Relaxed structures from a DFT study of NH2NH adsorbed on Ru(10-11)

They can include metastable forms and reference structures, such as a clean host or a free molecule. Learned potentials proposed many of the starting structures, and made any amorphous part.

A slab (H3N2Ru56), relaxed in rev-vdW-DF2 with the first 28 atoms held:
61
Lattice="9.7555 0 0 -4.8777 9.4871 0 0 0 22.5" pbc="T T F"
Ru 3.493 0 6
Ru 8.371 1.355 6
Ru 3.493 2.711 6
Ru -1.385 4.066 6
Ru 3.493 5.421 6
Ru -1.385 6.777 6
Ru 3.493 8.132 6
Ru 0.866 0 6.343
Ru 5.743 1.355 6.343
Ru 0.866 2.711 6.343
Ru 5.744 4.066 6.343
Ru 0.866 5.421 6.343
Ru 5.744 6.777 6.343
Ru 0.866 8.132 6.343
Ru 7.241 0 8.058
Ru 2.363 1.355 8.058
Ru 7.241 2.711 8.058
Ru 2.363 4.066 8.058
Ru -2.515 5.421 8.058
Ru 2.363 6.777 8.058
Ru -2.515 8.132 8.058
Ru 4.614 0 8.401
Ru -0.264 1.355 8.401
Ru 4.614 2.711 8.401
Ru -0.264 4.066 8.401
Ru 4.614 5.421 8.401
Ru -0.264 6.777 8.401
Ru 4.614 8.132 8.401
Ru 1.228 0.006 10.148
Ru 1.222 2.715 10.147
Ru 6.102 4.074 10.148
Ru 6.102 6.789 10.148
Ru 6.103 1.374 10.153
Ru 1.229 5.427 10.151
Ru 1.233 8.135 10.158
Ru 8.349 0.007 10.487
Ru 3.505 1.346 10.499
Ru -1.397 2.719 10.486
Ru 3.475 4.073 10.489
Ru -1.404 5.425 10.482
Ru 3.484 6.772 10.48
Ru -1.378 8.15 10.492
Ru 0.142 1.355 12.142
Ru 4.994 2.751 12.146
Ru 0.14 4.065 12.146
Ru 0.115 6.741 12.13
Ru 4.996 8.135 12.145
Ru 5.007 5.437 12.151
Ru 0.149 9.48 12.201
Ru 2.33 0.004 12.424
Ru 2.341 2.715 12.426
Ru 7.218 4.097 12.419
Ru 2.346 5.418 12.431
Ru -2.54 6.792 12.423
Ru 7.269 1.42 12.457
Ru 2.347 8.127 12.479
N 1.192 9.044 13.976
N 6.735 0.759 14.453
H 0.74 8.528 14.74
H 6.078 1.384 14.94
H 7.534 0.526 15.054

A slab (H3N2Ru56), relaxed in rev-vdW-DF2 with the first 28 atoms held:
61
Lattice="9.7555 0 0 -4.8777 9.4871 0 0 0 22.5" pbc="T T F"
Ru 3.493 0 6
Ru 8.371 1.355 6
Ru 3.493 2.711 6
Ru -1.385 4.066 6
Ru 3.493 5.421 6
Ru -1.385 6.777 6
Ru 3.493 8.132 6
Ru 0.866 0 6.343
Ru 5.743 1.355 6.343
Ru 0.866 2.711 6.343
Ru 5.744 4.066 6.343
Ru 0.866 5.421 6.343
Ru 5.744 6.777 6.343
Ru 0.866 8.132 6.343
Ru 7.241 0 8.058
Ru 2.363 1.355 8.058
Ru 7.241 2.711 8.058
Ru 2.363 4.066 8.058
Ru -2.515 5.421 8.058
Ru 2.363 6.777 8.058
Ru -2.515 8.132 8.058
Ru 4.614 0 8.401
Ru -0.264 1.355 8.401
Ru 4.614 2.711 8.401
Ru -0.264 4.066 8.401
Ru 4.614 5.421 8.401
Ru -0.264 6.777 8.401
Ru 4.614 8.132 8.401
Ru 6.101 1.362 10.149
Ru 1.224 5.432 10.15
Ru 1.22 8.14 10.142
Ru 1.228 0.013 10.161
Ru 1.223 2.715 10.153
Ru 6.101 4.076 10.155
Ru 6.106 6.778 10.159
Ru 3.48 1.365 10.48
Ru 8.351 2.723 10.487
Ru 3.47 4.067 10.486
Ru -1.396 5.422 10.48
Ru 3.5 6.794 10.491
Ru -1.411 8.136 10.48
Ru 3.497 9.482 10.491
Ru 5.014 0.011 12.142
Ru 0.124 1.384 12.143
Ru 5.011 2.711 12.147
Ru 0.132 4.081 12.149
Ru 5.003 5.404 12.141
Ru 0.139 6.779 12.142
Ru 4.97 8.138 12.194
Ru 7.222 1.365 12.424
Ru 2.342 2.715 12.424
Ru 7.22 4.073 12.429
Ru 2.346 5.425 12.424
Ru 2.316 8.14 12.413
Ru 2.383 0.006 12.48
Ru -2.497 6.78 12.477
N -2.846 8.135 14.053
N 5.48 8.138 14.297
H 5.171 7.287 14.786
H -4.581 8.987 14.791
H -2.297 8.131 14.921

A slab (H3N2Ru56), relaxed in rev-vdW-DF2 with the first 28 atoms held:
61
Lattice="9.7555 0 0 -4.8777 9.4871 0 0 0 22.5" pbc="T T F"
Ru 3.493 0 6
Ru 8.371 1.355 6
Ru 3.493 2.711 6
Ru -1.385 4.066 6
Ru 3.493 5.421 6
Ru -1.385 6.777 6
Ru 3.493 8.132 6
Ru 0.866 0 6.343
Ru 5.743 1.355 6.343
Ru 0.866 2.711 6.343
Ru 5.744 4.066 6.343
Ru 0.866 5.421 6.343
Ru 5.744 6.777 6.343
Ru 0.866 8.132 6.343
Ru 7.241 0 8.058
Ru 2.363 1.355 8.058
Ru 7.241 2.711 8.058
Ru 2.363 4.066 8.058
Ru -2.515 5.421 8.058
Ru 2.363 6.777 8.058
Ru -2.515 8.132 8.058
Ru 4.614 0 8.401
Ru -0.264 1.355 8.401
Ru 4.614 2.711 8.401
Ru -0.264 4.066 8.401
Ru 4.614 5.421 8.401
Ru -0.264 6.777 8.401
Ru 4.614 8.132 8.401
Ru 6.1 1.357 10.148
Ru 1.222 2.718 10.145
Ru 1.218 5.427 10.141
Ru 1.216 8.137 10.147
Ru 1.216 0.011 10.152
Ru 6.105 4.077 10.156
Ru 6.101 6.785 10.153
Ru 8.352 0.004 10.486
Ru 3.495 1.373 10.497
Ru 8.343 2.71 10.48
Ru 3.491 4.067 10.497
Ru -1.414 5.433 10.48
Ru 3.487 6.768 10.491
Ru -1.41 8.138 10.49
Ru 0.128 1.365 12.144
Ru 0.11 4.07 12.141
Ru 0.126 6.783 12.145
Ru 5.007 8.152 12.149
Ru 5.019 2.722 12.198
Ru 4.987 5.456 12.186
Ru 0.122 9.475 12.151
Ru 2.341 0.016 12.428
Ru 7.249 1.291 12.413
Ru 2.32 2.718 12.42
Ru 2.302 5.422 12.41
Ru -2.51 6.825 12.426
Ru 2.336 8.123 12.424
Ru 7.25 4.053 12.481
N 5.831 3.582 13.945
N 5.075 4.785 14.245
H 4.144 4.551 14.624
H 6.026 3.03 14.789
H 5.59 5.412 14.878

A slab (H3N2Ru56), relaxed in rev-vdW-DF2 with the first 28 atoms held:
61
Lattice="9.7555 0 0 -4.8777 9.4871 0 0 0 22.5" pbc="T T F"
Ru 3.493 0 6
Ru 8.371 1.355 6
Ru 3.493 2.711 6
Ru -1.385 4.066 6
Ru 3.493 5.421 6
Ru -1.385 6.777 6
Ru 3.493 8.132 6
Ru 0.866 0 6.343
Ru 5.743 1.355 6.343
Ru 0.866 2.711 6.343
Ru 5.744 4.066 6.343
Ru 0.866 5.421 6.343
Ru 5.744 6.777 6.343
Ru 0.866 8.132 6.343
Ru 7.241 0 8.058
Ru 2.363 1.355 8.058
Ru 7.241 2.711 8.058
Ru 2.363 4.066 8.058
Ru -2.515 5.421 8.058
Ru 2.363 6.777 8.058
Ru -2.515 8.132 8.058
Ru 4.614 0 8.401
Ru -0.264 1.355 8.401
Ru 4.614 2.711 8.401
Ru -0.264 4.066 8.401
Ru 4.614 5.421 8.401
Ru -0.264 6.777 8.401
Ru 4.614 8.132 8.401
Ru 6.105 1.364 10.148
Ru 1.236 0.005 10.158
Ru 1.236 2.721 10.161
Ru 6.109 4.073 10.153
Ru 1.224 5.426 10.151
Ru 6.102 6.788 10.154
Ru 1.231 8.142 10.152
Ru 8.359 0.003 10.475
Ru 3.474 1.359 10.491
Ru -1.395 2.722 10.473
Ru 3.476 4.069 10.485
Ru -1.404 5.437 10.485
Ru 3.476 6.776 10.484
Ru -1.401 8.143 10.487
Ru 5.038 0.001 12.136
Ru 0.095 1.361 12.117
Ru 5.036 2.721 12.135
Ru 0.14 4.069 12.134
Ru 5.016 5.423 12.144
Ru 0.14 6.788 12.143
Ru 5.019 8.143 12.138
Ru 7.228 1.363 12.427
Ru 7.235 4.077 12.433
Ru 2.345 5.422 12.425
Ru -2.531 6.788 12.429
Ru 2.36 8.136 12.431
Ru 2.362 2.758 12.522
Ru -2.514 9.463 12.509
N 2.64 1.36 14.045
H 3.6 1.347 14.407
H 0.807 1.262 14.836
N 1.769 1.381 15.177
H 1.837 2.296 15.642

A slab (H3N2Ru56), relaxed in rev-vdW-DF2 with the first 28 atoms held:
61
Lattice="9.7555 0 0 -4.8777 9.4871 0 0 0 22.5" pbc="T T F"
Ru 3.493 0 6
Ru 8.371 1.355 6
Ru 3.493 2.711 6
Ru -1.385 4.066 6
Ru 3.493 5.421 6
Ru -1.385 6.777 6
Ru 3.493 8.132 6
Ru 0.866 0 6.343
Ru 5.743 1.355 6.343
Ru 0.866 2.711 6.343
Ru 5.744 4.066 6.343
Ru 0.866 5.421 6.343
Ru 5.744 6.777 6.343
Ru 0.866 8.132 6.343
Ru 7.241 0 8.058
Ru 2.363 1.355 8.058
Ru 7.241 2.711 8.058
Ru 2.363 4.066 8.058
Ru -2.515 5.421 8.058
Ru 2.363 6.777 8.058
Ru -2.515 8.132 8.058
Ru 4.614 0 8.401
Ru -0.264 1.355 8.401
Ru 4.614 2.711 8.401
Ru -0.264 4.066 8.401
Ru 4.614 5.421 8.401
Ru -0.264 6.777 8.401
Ru 4.614 8.132 8.401
Ru 6.119 1.358 10.145
Ru 1.228 5.435 10.149
Ru 1.213 8.142 10.109
Ru 1.231 2.72 10.152
Ru 6.098 4.073 10.158
Ru 6.099 6.793 10.154
Ru -3.646 9.484 10.152
Ru 8.35 0.004 10.484
Ru 3.49 1.363 10.482
Ru 8.346 2.719 10.489
Ru 3.482 4.074 10.483
Ru -1.411 5.43 10.483
Ru 3.481 6.797 10.501
Ru -1.406 8.134 10.48
Ru 5.027 0.001 12.131
Ru 0.177 1.394 12.092
Ru 5.051 2.703 12.141
Ru 0.133 4.072 12.138
Ru 5.016 5.418 12.149
Ru 0.142 6.778 12.144
Ru 4.974 8.182 12.251
Ru 2.377 0.009 12.429
Ru 2.369 2.73 12.427
Ru 7.226 4.092 12.435
Ru 2.344 5.399 12.426
Ru -2.534 6.793 12.427
Ru 7.275 1.367 12.528
Ru 2.303 8.071 12.496
N 3.713 8.596 13.907
N 8.295 0.485 14.299
H 9.159 0.965 14.601
H 3.842 8.009 14.74
H 7.617 0.486 15.075
